Relaxed structures: Si0.96875Ge0.03125/Ge on Si0.75Ge0.25(001)

Each layer is strained to the substrate's lattice, and an alloy is one quasirandom cell.

A superlattice of the two layers (Ge49Si47), relaxed in r2SCAN:
96
Lattice="7.7584 0 0 0 7.7584 0 0 0 33.5126" pbc="T T T"
Si 3.881 0 0.686
Si 7.756 0 0.686
Si -0.001 3.879 0.689
Si 3.88 3.879 0.689
Si 1.94 0 2.019
Si 5.819 0 2.03
Si 1.94 3.879 2.028
Si 5.819 3.879 2.03
Si 1.94 1.934 3.369
Si 5.819 1.94 3.378
Si 1.94 5.824 3.369
Si 5.819 5.819 3.378
Si 0.004 1.936 4.721
Si 3.875 1.936 4.721
Si 0.004 5.823 4.721
Si 3.875 5.823 4.721
Si 0.001 0 6.076
Si 3.878 0 6.076
Si 0.025 3.879 6.055
Si 3.855 3.879 6.055
Si 1.94 0 7.425
Si 5.819 0 7.426
Si 1.94 3.879 7.424
Ge 5.819 3.879 7.425
Si 1.94 1.939 8.774
Si 5.819 1.915 8.795
Si 1.94 5.82 8.774
Si 5.819 5.843 8.795
Si 0.004 1.935 10.129
Si 3.875 1.935 10.129
Si 0.004 5.823 10.129
Si 3.875 5.823 10.129
Si 0.005 0 11.481
Si 3.874 0 11.481
Si 0 3.879 11.472
Si 3.879 3.879 11.472
Si 1.94 0 12.83
Si 5.819 0 12.822
Si 1.94 3.879 12.82
Si 5.819 3.879 12.82
Si 1.94 1.942 14.172
Si 5.819 1.94 14.168
Si 1.94 5.817 14.172
Si 5.819 5.818 14.168
Si -0.001 1.94 15.51
Si 3.88 1.94 15.51
Si -0.001 5.818 15.51
Si 3.88 5.818 15.51
Ge 0 0 16.899
Ge 3.879 0 16.899
Ge 0 3.879 16.9
Ge 3.879 3.879 16.9
Ge 5.819 0 18.35
Ge 1.94 0 18.35
Ge 1.94 3.879 18.35
Ge 5.819 3.879 18.35
Ge 1.94 1.94 19.795
Ge 5.819 1.94 19.795
Ge 1.94 5.819 19.795
Ge 5.819 5.819 19.795
Ge 0 1.939 21.241
Ge 3.879 1.939 21.241
Ge 0 5.819 21.241
Ge 3.879 5.819 21.241
Ge 0 0 22.686
Ge 3.879 0 22.686
Ge 0 3.879 22.686
Ge 3.879 3.879 22.686
Ge 1.94 0 24.132
Ge 5.819 0 24.132
Ge 1.94 3.879 24.132
Ge 5.819 3.879 24.132
Ge 1.94 1.94 25.578
Ge 5.819 1.94 25.578
Ge 1.94 5.819 25.578
Ge 5.819 5.819 25.578
Ge 0 1.94 27.024
Ge 3.879 1.94 27.024
Ge 0 5.819 27.024
Ge 3.879 5.819 27.024
Ge 0 0 28.469
Ge 3.879 0 28.469
Ge 0 3.879 28.469
Ge 3.879 3.879 28.469
Ge 1.94 0 29.915
Ge 5.819 0 29.914
Ge 1.94 3.879 29.915
Ge 5.819 3.879 29.914
Ge 1.94 1.94 31.36
Ge 5.819 1.94 31.359
Ge 1.94 5.819 31.36
Ge 5.819 5.819 31.359
Ge 3.88 1.94 32.81
Ge 7.757 1.94 32.81
Ge 3.88 5.818 32.81
Ge 7.758 5.818 32.81
